Relaxed surfaces of BaSrCu2As2 (P-3m1)

Miller indices refer to the conventional cell with roughly a = 4.3 Å, c = 8.9 Å. A slab's termination, or an adsorbate's site, needn't be the most stable one. Unless it was free, the lattice is the bulk crystal's, which may come from another functional.

A (10-12) slab (10 As, 5 Ba, 10 Cu and 5 Sr atoms), relaxed in r2SCAN:
30
Lattice="4.2891 0 0 0 11.603 0 0 0 28.2952" pbc="T T F"
As 2.145 4.243 8.039
Ba 0 6.641 8.107
Cu 0 9.947 8.32
Sr 2.145 1.129 8.582
Cu 0 3.446 8.849
As 2.145 9.435 8.897
As 0 1.79 10.782
Cu 2.145 7.81 10.793
Ba 2.145 4.456 11.263
Sr 0 10.237 11.383
Cu 2.145 1.016 11.743
As 0 7.068 11.73
Cu 0 5.497 13.666
As 2.145 11.081 13.67
Ba 0 2.09 14.148
Sr 2.145 7.891 14.148
As 2.145 4.702 14.626
Cu 0 10.286 14.629
Cu 2.145 3.164 16.552
As 0 8.715 16.566
Sr 0 5.546 16.912
Ba 2.145 11.327 17.033
As 0 2.39 17.514
Cu 2.145 7.973 17.502
Cu 0 0.733 19.446
As 2.145 6.348 19.399
Sr 2.145 3.051 19.713
Cu 0 5.836 19.975
Ba 0 9.142 20.189
As 2.145 11.539 20.256

A (01-12) slab (10 As, 5 Ba, 10 Cu and 5 Sr atoms), relaxed in r2SCAN:
30
Lattice="4.2891 0 0 0 11.603 0 0 0 28.3108" pbc="T T F"
Cu 2.145 2.865 8.203
As 0 8.195 8.18
Sr 2.145 5.994 8.343
Ba 0 11.422 8.461
As 0 3.343 8.814
Cu 2.145 9.025 8.996
Cu 0 4.999 10.706
As 2.145 10.705 10.865
Sr 0 8.201 11.285
Ba 2.145 2.39 11.373
As 2.145 5.727 11.679
Cu 0 11.45 11.841
Cu 2.145 7.343 13.557
As 0 1.377 13.793
Ba 0 4.757 14.155
Sr 2.145 10.558 14.155
As 0 8.136 14.517
Cu 2.145 2.17 14.753
Cu 0 9.666 16.47
As 2.145 3.786 16.632
Ba 2.145 7.123 16.938
Sr 0 1.313 17.025
As 2.145 10.411 17.446
Cu 0 4.514 17.605
Cu 2.145 0.488 19.315
As 0 6.171 19.497
Ba 0 9.694 19.85
Sr 2.145 3.519 19.968
As 0 1.318 20.131
Cu 2.145 6.648 20.108

A (11-24) slab (14 As, 7 Ba, 14 Cu and 7 Sr atoms), relaxed in r2SCAN:
42
Lattice="7.429 0 0 0 12.3704 0 0 0 25.2296" pbc="T T F"
Ba 7.344 6.508 7.884
As 6.229 3.382 7.984
Sr 0.099 0.191 8.053
As 1.238 9.693 8.113
Cu 1.032 2.991 8.322
Cu 6.41 9.377 8.469
Cu 5.049 1.758 9.389
Ba 3.692 4.899 9.385
As 2.602 1.714 9.473
Cu 2.39 8.086 9.529
Sr 3.697 11.063 9.536
As 4.835 8.063 9.569
As 6.208 0.212 10.945
Cu 1.281 0.244 10.986
As 1.203 6.559 11.036
Cu 6.154 6.606 11.057
Ba 7.391 3.446 11.176
Sr 0.059 9.629 11.207
Ba 3.714 1.96 12.615
As 4.887 5.128 12.618
Sr 3.714 8.145 12.615
As 2.542 11.163 12.612
Cu 4.985 11.154 12.578
Cu 2.444 5.137 12.652
Sr 7.37 6.662 14.022
Ba 0.038 0.474 14.054
Cu 6.148 3.677 14.244
Cu 1.275 9.685 14.173
As 6.226 9.732 14.193
As 1.221 3.708 14.284
Sr 3.732 5.228 15.693
As 2.594 8.228 15.66
Cu 5.039 8.205 15.7
Cu 2.38 2.162 15.841
As 4.827 2.207 15.756
Ba 3.737 11.392 15.844
Cu 1.019 6.914 16.761
Cu 6.397 0.93 16.907
As 6.191 6.598 17.117
As 1.2 0.539 17.246
Sr 7.33 3.729 17.176
Ba 0.085 9.783 17.346

A (0001) slab (8 As, 4 Ba, 8 Cu and 4 Sr atoms), relaxed in r2SCAN:
24
Lattice="4.2891 0 0 0 7.429 0 0 0 33.6258" pbc="T T F"
Ba 0 7.329 8.249
As 2.145 1.265 10.119
Cu 0 2.537 10.125
As 0 4.942 10.325
Cu 2.145 6.125 10.267
Sr 2.145 3.69 12.321
Sr 0 0.019 12.352
Cu 0 4.954 14.446
Cu 2.145 1.236 14.467
As 0 2.472 14.491
As 2.145 6.194 14.483
Ba 2.145 3.725 16.802
Ba 0 7.418 16.823
As 2.145 1.242 19.135
As 0 4.949 19.143
Cu 0 2.478 19.159
Cu 2.145 6.189 19.18
Sr 0 0.025 21.305
Sr 2.145 3.695 21.274
As 2.145 6.201 23.301
Cu 0 5.018 23.359
Cu 2.145 1.178 23.501
As 0 2.45 23.507
Ba 2.145 3.814 25.376
